Relaxed structures from a DFT study of the reaction RuCp2 → C10H9Ru* + H* (dissociative adsorption) on bare Ru(0001)

They can include metastable forms and reference structures, such as a clean host or a free molecule. Learned potentials proposed many of the starting structures, and made any amorphous part.

A slab (C10H10Ru65), relaxed in r2SCAN+rVV10 with the first 32 atoms held:
85
Lattice="10.788 0 0 -5.394 9.3427 0 0 0 25" pbc="T T F"
Ru 0 1.557 6
Ru 2.697 1.557 6
Ru 5.394 1.557 6
Ru 8.091 1.557 6
Ru -1.348 3.893 6
Ru 1.349 3.893 6
Ru 4.046 3.893 6
Ru 6.743 3.893 6
Ru -2.697 6.229 6
Ru 0 6.229 6
Ru 2.697 6.229 6
Ru 5.394 6.229 6
Ru -4.045 8.564 6
Ru -1.348 8.564 6
Ru 1.349 8.564 6
Ru 4.046 8.564 6
Ru 1.349 0.779 8.126
Ru 4.045 0.779 8.126
Ru 6.743 0.779 8.126
Ru 9.44 0.779 8.126
Ru 0 3.114 8.126
Ru 2.697 3.114 8.126
Ru 5.394 3.114 8.126
Ru 8.091 3.114 8.126
Ru -1.348 5.45 8.126
Ru 1.349 5.45 8.126
Ru 4.046 5.45 8.126
Ru 6.743 5.45 8.126
Ru -2.697 7.786 8.126
Ru 0 7.786 8.126
Ru 2.697 7.786 8.126
Ru 5.394 7.786 8.126
Ru 8.089 1.558 10.245
Ru -1.35 3.894 10.245
Ru 6.74 3.893 10.245
Ru 2.697 6.231 10.247
Ru -0.006 1.56 10.256
Ru 2.695 1.559 10.259
Ru 5.395 1.56 10.256
Ru 1.345 3.893 10.255
Ru 4.047 3.894 10.256
Ru -2.699 6.226 10.256
Ru -0.003 6.229 10.256
Ru 5.389 6.226 10.258
Ru -4.05 8.565 10.257
Ru -1.349 8.565 10.259
Ru 1.349 8.568 10.258
Ru 4.039 8.565 10.258
Ru 1.339 0.785 12.305
Ru 4.048 0.784 12.306
Ru 6.733 0.809 12.299
Ru 9.443 0.803 12.297
Ru -0.021 3.094 12.296
Ru 2.697 3.067 12.292
Ru 5.412 3.096 12.298
Ru 8.089 3.118 12.31
Ru -1.38 5.449 12.296
Ru 1.329 5.444 12.314
Ru 4.058 5.448 12.339
Ru 6.763 5.447 12.296
Ru -2.701 7.78 12.305
Ru -0.044 7.816 12.29
Ru 2.695 7.806 12.345
Ru 5.43 7.811 12.286
C 2.873 4.991 14.634
H 3.034 3.926 14.743
C 1.576 5.651 14.661
C 3.902 6.015 14.697
C 1.808 7.087 14.682
C 3.239 7.313 14.724
H 0.62 5.162 14.798
H 1.043 7.842 14.807
H 4.956 5.847 14.865
H 3.729 8.261 14.887
Ru 2.648 6.157 16.501
H 1.728 3.997 18.22
H 4.353 4.606 18.267
C 2.148 4.99 18.262
C 3.538 5.313 18.289
C 1.411 6.216 18.283
H 0.336 6.311 18.26
C 3.665 6.736 18.33
C 2.348 7.292 18.323
H 2.105 8.343 18.332
H 4.59 7.292 18.351

A slab (C10H10Ru65), relaxed in r2SCAN+rVV10 with the first 32 atoms held:
85
Lattice="10.788 0 0 -5.394 9.3427 0 0 0 25" pbc="T T F"
Ru 0 1.557 6
Ru 2.697 1.557 6
Ru 5.394 1.557 6
Ru 8.091 1.557 6
Ru -1.348 3.893 6
Ru 1.349 3.893 6
Ru 4.046 3.893 6
Ru 6.743 3.893 6
Ru -2.697 6.229 6
Ru 0 6.229 6
Ru 2.697 6.229 6
Ru 5.394 6.229 6
Ru -4.045 8.564 6
Ru -1.348 8.564 6
Ru 1.349 8.564 6
Ru 4.046 8.564 6
Ru 1.349 0.779 8.126
Ru 4.045 0.779 8.126
Ru 6.743 0.779 8.126
Ru 9.44 0.779 8.126
Ru 0 3.114 8.126
Ru 2.697 3.114 8.126
Ru 5.394 3.114 8.126
Ru 8.091 3.114 8.126
Ru -1.348 5.45 8.126
Ru 1.349 5.45 8.126
Ru 4.046 5.45 8.126
Ru 6.743 5.45 8.126
Ru -2.697 7.786 8.126
Ru 0 7.786 8.126
Ru 2.697 7.786 8.126
Ru 5.394 7.786 8.126
Ru -0.001 1.56 10.249
Ru 5.392 1.561 10.25
Ru 8.09 1.558 10.25
Ru -1.347 3.893 10.25
Ru 6.737 3.892 10.25
Ru 4.042 8.564 10.248
Ru 2.694 1.558 10.262
Ru 1.345 3.891 10.254
Ru 4.045 3.893 10.259
Ru -2.699 6.224 10.256
Ru -0.007 6.232 10.258
Ru 2.696 6.233 10.252
Ru 5.393 6.231 10.261
Ru -4.053 8.568 10.256
Ru -1.345 8.568 10.256
Ru 1.349 8.563 10.25
Ru 1.337 0.754 12.297
Ru 4.052 0.754 12.296
Ru 6.739 0.778 12.306
Ru 9.439 0.779 12.304
Ru -0.041 3.098 12.291
Ru 2.694 3.095 12.346
Ru 5.427 3.095 12.288
Ru 8.089 3.118 12.306
Ru -1.378 5.449 12.297
Ru 1.329 5.462 12.316
Ru 4.06 5.462 12.341
Ru 6.767 5.455 12.295
Ru -2.701 7.787 12.304
Ru -0.015 7.811 12.298
Ru 2.691 7.829 12.292
Ru 5.409 7.809 12.297
C 3.318 3.541 14.718
C 1.886 3.77 14.688
C 3.981 4.838 14.708
C 1.657 5.206 14.682
C 2.954 5.863 14.658
H 1.12 3.015 14.808
H 0.7 5.697 14.81
H 3.118 6.926 14.773
H 3.806 2.591 14.878
H 5.037 5.002 14.866
Ru 2.729 4.679 16.509
H 3.849 2.713 18.337
H 1.164 3.002 18.299
C 3.311 3.648 18.327
C 1.888 3.801 18.305
C 3.894 4.951 18.319
C 1.596 5.199 18.286
H 4.95 5.173 18.32
H 0.612 5.64 18.252
C 2.834 5.912 18.291
H 2.949 6.985 18.275

A slab (C10H10Ru65), relaxed in r2SCAN+rVV10 with the first 32 atoms held:
85
Lattice="10.788 0 0 -5.394 9.3427 0 0 0 25" pbc="T T F"
Ru 0 1.557 6
Ru 2.697 1.557 6
Ru 5.394 1.557 6
Ru 8.091 1.557 6
Ru -1.348 3.893 6
Ru 1.349 3.893 6
Ru 4.046 3.893 6
Ru 6.743 3.893 6
Ru -2.697 6.229 6
Ru 0 6.229 6
Ru 2.697 6.229 6
Ru 5.394 6.229 6
Ru -4.045 8.564 6
Ru -1.348 8.564 6
Ru 1.349 8.564 6
Ru 4.046 8.564 6
Ru 1.349 0.779 8.126
Ru 4.045 0.779 8.126
Ru 6.743 0.779 8.126
Ru 9.44 0.779 8.126
Ru 0 3.114 8.126
Ru 2.697 3.114 8.126
Ru 5.394 3.114 8.126
Ru 8.091 3.114 8.126
Ru -1.348 5.45 8.126
Ru 1.349 5.45 8.126
Ru 4.046 5.45 8.126
Ru 6.743 5.45 8.126
Ru -2.697 7.786 8.126
Ru 0 7.786 8.126
Ru 2.697 7.786 8.126
Ru 5.394 7.786 8.126
Ru 5.391 1.558 10.246
Ru 4.044 3.893 10.25
Ru 6.74 3.895 10.245
Ru -0.001 6.229 10.244
Ru -0.001 1.559 10.253
Ru 2.698 1.56 10.259
Ru 8.086 1.56 10.254
Ru -1.352 3.893 10.252
Ru 1.352 3.893 10.256
Ru -2.703 6.227 10.257
Ru 2.698 6.226 10.256
Ru 5.392 6.226 10.259
Ru -4.044 8.563 10.261
Ru -1.35 8.57 10.257
Ru 1.346 8.566 10.252
Ru 4.044 8.564 10.253
Ru 1.349 0.783 12.307
Ru 4.034 0.806 12.297
Ru 6.752 0.803 12.294
Ru 9.432 0.783 12.302
Ru 0.003 3.069 12.288
Ru 2.698 3.105 12.305
Ru 5.395 3.114 12.31
Ru 8.074 3.093 12.293
Ru -1.356 5.441 12.324
Ru 1.359 5.445 12.339
Ru 6.713 5.446 12.297
Ru 4.054 5.453 12.305
Ru -2.732 7.806 12.298
Ru 0.003 7.796 12.325
Ru 2.738 7.806 12.288
Ru 5.39 7.783 12.307
H 1.165 5.582 14.309
C 0.179 6.137 14.296
H -1.266 4.43 14.73
C -1.084 5.496 14.703
C 0.072 7.549 14.706
H 0.89 8.257 14.739
C -1.939 6.512 15.263
C -1.24 7.751 15.267
H -2.957 6.354 15.585
H -1.634 8.702 15.591
Ru -0.148 6.316 16.497
H 2.427 5.128 17.19
C 1.524 5.51 17.644
H 0.204 3.704 17.735
C 0.346 4.756 17.932
H 1.984 7.682 17.937
C 1.288 6.864 18.035
C -0.618 5.641 18.505
C -0.035 6.946 18.568
H -1.611 5.372 18.83
H -0.511 7.836 18.95

A slab (C10H10Ru65), relaxed in r2SCAN+rVV10 with the first 32 atoms held:
85
Lattice="10.788 0 0 -5.394 9.3427 0 0 0 25" pbc="T T F"
Ru 0 1.557 6
Ru 2.697 1.557 6
Ru 5.394 1.557 6
Ru 8.091 1.557 6
Ru -1.348 3.893 6
Ru 1.348 3.893 6
Ru 4.045 3.893 6
Ru 6.743 3.893 6
Ru -2.697 6.228 6
Ru 0 6.228 6
Ru 2.697 6.228 6
Ru 5.394 6.228 6
Ru -4.045 8.564 6
Ru -1.348 8.564 6
Ru 1.348 8.564 6
Ru 4.045 8.564 6
Ru 1.348 0.779 8.126
Ru 4.045 0.779 8.126
Ru 6.743 0.779 8.126
Ru 9.44 0.779 8.126
Ru 0 3.114 8.126
Ru 2.697 3.114 8.126
Ru 5.394 3.114 8.126
Ru 8.091 3.114 8.126
Ru -1.348 5.45 8.126
Ru 1.348 5.45 8.126
Ru 4.045 5.45 8.126
Ru 6.743 5.45 8.126
Ru -2.697 7.786 8.126
Ru 0 7.786 8.126
Ru 2.697 7.786 8.126
Ru 5.394 7.786 8.126
Ru 4.044 3.893 10.246
Ru 2.694 6.229 10.245
Ru 5.393 6.23 10.244
Ru -1.35 8.568 10.246
Ru 0 1.558 10.259
Ru 2.699 1.56 10.259
Ru 5.387 1.56 10.258
Ru 8.087 1.559 10.258
Ru -1.351 3.895 10.26
Ru 1.349 3.896 10.256
Ru 6.737 3.896 10.256
Ru -2.702 6.228 10.254
Ru 0.001 6.229 10.255
Ru -4.047 8.564 10.258
Ru 1.345 8.563 10.257
Ru 4.044 8.562 10.255
Ru 1.305 0.808 12.288
Ru 6.778 0.808 12.287
Ru 9.435 0.773 12.304
Ru 0.003 3.121 12.306
Ru 2.687 3.142 12.299
Ru 5.397 3.141 12.298
Ru 8.082 3.12 12.306
Ru -1.352 5.403 12.293
Ru 1.366 5.43 12.297
Ru 6.719 5.431 12.297
Ru 4.042 5.455 12.31
Ru -2.717 7.784 12.322
Ru 0.012 7.784 12.326
Ru 2.72 7.785 12.295
Ru 5.364 7.785 12.295
Ru 4.042 0.8 12.35
C -1.337 7.308 14.6
C 3.31 0.193 14.716
C 4.759 0.207 14.718
H -1.327 6.229 14.706
C -2.524 8.148 14.668
C -0.168 8.171 14.674
H -3.536 7.802 14.821
H 0.852 7.846 14.829
H 2.667 1.047 14.868
H 5.386 1.073 14.877
Ru -1.354 8.459 16.497
H -2.675 6.507 18.2
H 0.019 6.551 18.207
C 4.016 0.253 18.339
C -2.056 7.39 18.251
C -0.628 7.413 18.255
C -2.521 8.74 18.305
C -0.207 8.778 18.311
H -3.552 9.058 18.308
H 0.813 9.128 18.321
H 3.999 1.332 18.366

A slab (C10H10Ru65), relaxed in r2SCAN+rVV10 with the first 32 atoms held:
85
Lattice="10.788 0 0 -5.394 9.3427 0 0 0 25" pbc="T T F"
Ru 0 1.557 6
Ru 2.697 1.557 6
Ru 5.394 1.557 6
Ru 8.091 1.557 6
Ru -1.348 3.893 6
Ru 1.349 3.893 6
Ru 4.046 3.893 6
Ru 6.743 3.893 6
Ru -2.697 6.229 6
Ru 0 6.229 6
Ru 2.697 6.229 6
Ru 5.394 6.229 6
Ru -4.045 8.564 6
Ru -1.348 8.564 6
Ru 1.349 8.564 6
Ru 4.046 8.564 6
Ru 1.349 0.779 8.126
Ru 4.045 0.779 8.126
Ru 6.743 0.779 8.126
Ru 9.44 0.779 8.126
Ru 0 3.114 8.126
Ru 2.697 3.114 8.126
Ru 5.394 3.114 8.126
Ru 8.091 3.114 8.126
Ru -1.348 5.45 8.126
Ru 1.349 5.45 8.126
Ru 4.046 5.45 8.126
Ru 6.743 5.45 8.126
Ru -2.697 7.786 8.126
Ru 0 7.786 8.126
Ru 2.697 7.786 8.126
Ru 5.394 7.786 8.126
Ru 5.39 1.556 10.245
Ru 8.091 1.556 10.245
Ru 1.346 3.905 10.24
Ru 0.002 6.236 10.245
Ru 2.691 6.237 10.245
Ru 5.396 6.231 10.25
Ru -0.006 1.555 10.257
Ru 2.7 1.555 10.257
Ru -1.349 3.892 10.256
Ru 4.041 3.892 10.256
Ru 6.74 3.892 10.255
Ru -2.703 6.229 10.25
Ru -4.048 8.566 10.258
Ru -1.353 8.569 10.25
Ru 1.347 8.563 10.252
Ru 4.046 8.57 10.251
Ru 1.346 0.741 12.296
Ru 4.057 0.763 12.297
Ru 6.738 0.794 12.307
Ru 9.423 0.763 12.297
Ru -0.005 3.105 12.328
Ru 2.694 3.107 12.328
Ru 5.419 3.112 12.291
Ru 8.059 3.112 12.291
Ru 6.738 5.446 12.3
Ru -1.395 5.472 12.288
Ru 4.085 5.472 12.287
Ru -2.697 7.787 12.303
Ru -0.017 7.797 12.32
Ru 2.706 7.797 12.32
Ru 5.388 7.786 12.303
Ru 1.345 5.439 12.409
H 1.348 7.035 13.394
C 1.342 4.114 13.993
H -0.86 3.826 14.611
H 3.543 3.817 14.608
C 0.167 3.483 14.678
C 2.515 3.479 14.677
C 0.632 2.584 15.695
C 2.047 2.58 15.693
H 0.001 7.182 15.775
H 2.686 7.183 15.765
Ru 1.345 4.628 16.091
H -0.003 2.01 16.353
H 2.681 2.003 16.35
C 0.633 6.653 16.474
C 2.059 6.653 16.468
C 0.194 5.795 17.53
C 2.507 5.795 17.521
H -0.832 5.583 17.789
H 3.534 5.583 17.771
C 1.353 5.267 18.176
H 1.356 4.578 19.007

A slab (C10H10Ru65), relaxed in r2SCAN+rVV10 with the first 32 atoms held:
85
Lattice="10.788 0 0 -5.394 9.3427 0 0 0 25" pbc="T T F"
Ru 0 1.557 6
Ru 2.697 1.557 6
Ru 5.394 1.557 6
Ru 8.091 1.557 6
Ru -1.348 3.893 6
Ru 1.349 3.893 6
Ru 4.046 3.893 6
Ru 6.743 3.893 6
Ru -2.697 6.229 6
Ru 0 6.229 6
Ru 2.697 6.229 6
Ru 5.394 6.229 6
Ru -4.045 8.564 6
Ru -1.348 8.564 6
Ru 1.349 8.564 6
Ru 4.046 8.564 6
Ru 1.349 0.779 8.126
Ru 4.045 0.779 8.126
Ru 6.743 0.779 8.126
Ru 9.44 0.779 8.126
Ru 0 3.114 8.126
Ru 2.697 3.114 8.126
Ru 5.394 3.114 8.126
Ru 8.091 3.114 8.126
Ru -1.348 5.45 8.126
Ru 1.349 5.45 8.126
Ru 4.046 5.45 8.126
Ru 6.743 5.45 8.126
Ru -2.697 7.786 8.126
Ru 0 7.786 8.126
Ru 2.697 7.786 8.126
Ru 5.394 7.786 8.126
Ru 5.39 1.556 10.245
Ru 8.091 1.556 10.245
Ru 1.346 3.905 10.24
Ru 0.002 6.236 10.245
Ru 2.69 6.236 10.246
Ru 5.395 6.231 10.25
Ru -0.006 1.555 10.256
Ru 2.7 1.556 10.257
Ru -1.349 3.892 10.256
Ru 4.041 3.892 10.256
Ru 6.74 3.892 10.255
Ru -2.703 6.229 10.25
Ru -4.048 8.566 10.258
Ru -1.353 8.569 10.25
Ru 1.347 8.562 10.251
Ru 4.046 8.57 10.251
Ru 1.346 0.741 12.296
Ru 4.057 0.764 12.297
Ru 6.738 0.794 12.307
Ru 9.423 0.764 12.297
Ru -0.005 3.105 12.328
Ru 2.695 3.107 12.329
Ru 5.418 3.112 12.291
Ru 8.059 3.112 12.291
Ru 6.738 5.446 12.3
Ru -1.396 5.472 12.288
Ru 4.085 5.472 12.288
Ru -2.697 7.787 12.303
Ru -0.016 7.797 12.319
Ru 2.706 7.797 12.32
Ru 5.388 7.786 12.303
Ru 1.344 5.44 12.41
H 1.35 7.035 13.395
C 1.342 4.113 13.992
H -0.859 3.814 14.606
H 3.543 3.832 14.609
C 0.17 3.478 14.677
C 2.517 3.488 14.68
C 0.639 2.587 15.7
C 2.054 2.593 15.701
H 0.005 7.193 15.743
H 2.69 7.187 15.775
Ru 1.337 4.638 16.087
H 0.006 2.012 16.358
H 2.69 2.023 16.361
C 0.625 6.666 16.454
C 2.051 6.662 16.471
C 0.166 5.812 17.505
C 2.479 5.805 17.532
H -0.864 5.602 17.747
H 3.502 5.591 17.8
C 1.314 5.281 18.17
H 1.302 4.595 19.003

A slab (C10H10Ru65), relaxed in r2SCAN+rVV10 with the first 32 atoms held:
85
Lattice="10.788 0 0 -5.394 9.3427 0 0 0 25" pbc="T T F"
Ru 0 1.557 6
Ru 2.697 1.557 6
Ru 5.394 1.557 6
Ru 8.091 1.557 6
Ru -1.348 3.893 6
Ru 1.349 3.893 6
Ru 4.046 3.893 6
Ru 6.743 3.893 6
Ru -2.697 6.229 6
Ru 0 6.229 6
Ru 2.697 6.229 6
Ru 5.394 6.229 6
Ru -4.045 8.564 6
Ru -1.348 8.564 6
Ru 1.349 8.564 6
Ru 4.046 8.564 6
Ru 1.349 0.779 8.126
Ru 4.045 0.779 8.126
Ru 6.743 0.779 8.126
Ru 9.44 0.779 8.126
Ru 0 3.114 8.126
Ru 2.697 3.114 8.126
Ru 5.394 3.114 8.126
Ru 8.091 3.114 8.126
Ru -1.348 5.45 8.126
Ru 1.349 5.45 8.126
Ru 4.046 5.45 8.126
Ru 6.743 5.45 8.126
Ru -2.697 7.786 8.126
Ru 0 7.786 8.126
Ru 2.697 7.786 8.126
Ru 5.394 7.786 8.126
Ru -0.004 1.555 10.25
Ru 5.388 1.557 10.245
Ru 1.351 3.897 10.237
Ru 4.042 3.892 10.243
Ru 6.739 3.895 10.242
Ru 0.013 6.22 10.247
Ru 2.698 6.221 10.244
Ru 4.046 8.57 10.245
Ru 2.697 1.557 10.26
Ru 8.085 1.56 10.254
Ru -1.351 3.894 10.256
Ru -2.703 6.228 10.252
Ru 5.395 6.228 10.254
Ru -4.044 8.564 10.256
Ru -1.353 8.571 10.256
Ru 1.343 8.565 10.257
Ru 1.347 0.781 12.303
Ru 4.036 0.798 12.299
Ru 6.749 0.799 12.294
Ru 9.427 0.78 12.296
Ru 0.004 3.077 12.285
Ru 2.688 3.113 12.3
Ru 5.388 3.12 12.304
Ru 8.066 3.093 12.29
Ru 4.064 5.434 12.323
Ru -1.365 5.452 12.325
Ru 6.713 5.451 12.293
Ru -2.734 7.805 12.295
Ru -0.019 7.798 12.328
Ru 2.731 7.833 12.307
Ru 5.406 7.791 12.301
Ru 1.325 5.43 12.439
H 2.738 6.24 13.355
C 0.125 6.053 13.994
H -1.244 4.303 14.613
H 1.009 8.089 14.603
C -1 5.355 14.698
C 0.199 7.373 14.693
H 2.876 4.047 15.395
C -1.508 6.201 15.737
C -0.786 7.42 15.733
Ru 0.623 5.763 16.073
C 2.403 4.507 16.253
H -2.307 5.94 16.414
H 3.427 6.491 16.366
H -0.94 8.251 16.404
C 2.692 5.808 16.764
H 0.9 2.977 16.889
C 1.35 3.946 17.037
C 1.821 6.051 17.87
C 0.99 4.899 18.038
H 1.795 6.946 18.473
H 0.224 4.773 18.787

A slab (C10H10Ru65), relaxed in r2SCAN+rVV10 with the first 32 atoms held:
85
Lattice="10.788 0 0 -5.394 9.3427 0 0 0 25" pbc="T T F"
Ru 0 1.557 6
Ru 2.697 1.557 6
Ru 5.394 1.557 6
Ru 8.091 1.557 6
Ru -1.348 3.893 6
Ru 1.348 3.893 6
Ru 4.045 3.893 6
Ru 6.743 3.893 6
Ru -2.697 6.228 6
Ru 0 6.228 6
Ru 2.697 6.228 6
Ru 5.394 6.228 6
Ru -4.045 8.564 6
Ru -1.348 8.564 6
Ru 1.348 8.564 6
Ru 4.045 8.564 6
Ru 1.348 0.779 8.126
Ru 4.045 0.779 8.126
Ru 6.743 0.779 8.126
Ru 9.44 0.779 8.126
Ru 0 3.114 8.126
Ru 2.697 3.114 8.126
Ru 5.394 3.114 8.126
Ru 8.091 3.114 8.126
Ru -1.348 5.45 8.126
Ru 1.348 5.45 8.126
Ru 4.045 5.45 8.126
Ru 6.743 5.45 8.126
Ru -2.697 7.786 8.126
Ru 0 7.786 8.126
Ru 2.697 7.786 8.126
Ru 5.394 7.786 8.126
Ru -1.344 3.897 10.222
Ru 6.743 3.894 10.241
Ru -2.696 6.23 10.239
Ru -0.012 6.224 10.228
Ru -4.054 8.57 10.241
Ru -1.355 8.565 10.246
Ru -0.004 1.554 10.25
Ru 2.687 1.562 10.256
Ru 5.399 1.554 10.254
Ru 8.08 1.564 10.262
Ru 1.352 3.893 10.251
Ru 4.038 3.897 10.258
Ru 2.696 6.231 10.253
Ru 5.387 6.231 10.251
Ru 1.334 8.571 10.257
Ru 4.043 8.564 10.262
Ru 1.335 0.789 12.302
Ru 4.008 0.812 12.291
Ru 9.458 0.753 12.295
Ru 0.048 3.104 12.31
Ru 2.666 3.128 12.302
Ru 5.362 3.125 12.291
Ru 1.364 5.442 12.286
Ru -1.36 5.476 12.32
Ru 4.038 5.458 12.299
Ru 6.718 5.478 12.291
Ru -2.746 7.772 12.307
Ru 2.722 7.772 12.291
Ru 5.405 7.785 12.301
Ru 6.75 0.772 12.384
Ru 8.047 3.12 12.369
Ru 0.011 7.809 12.37
H -1.306 3.905 13.296
H -1.381 6.985 13.36
C 7.605 2.768 14.324
C 0.371 8.474 14.268
H 5.587 3.722 14.707
H 3.804 0.122 14.799
H 2.391 7.643 14.853
H 9.458 1.711 15.034
C 6.442 3.167 15.086
C 1.476 8.148 15.146
C -0.612 9.118 15.118
Ru 6.616 0.975 15.275
C 8.484 2.118 15.268
C 6.621 2.799 16.45
C 1.148 8.521 16.48
C -0.146 9.128 16.461
C 7.893 2.157 16.563
H 4.717 0.179 17.315
H 5.925 2.983 17.254
H 1.771 8.379 17.35
H 8.325 1.764 17.471
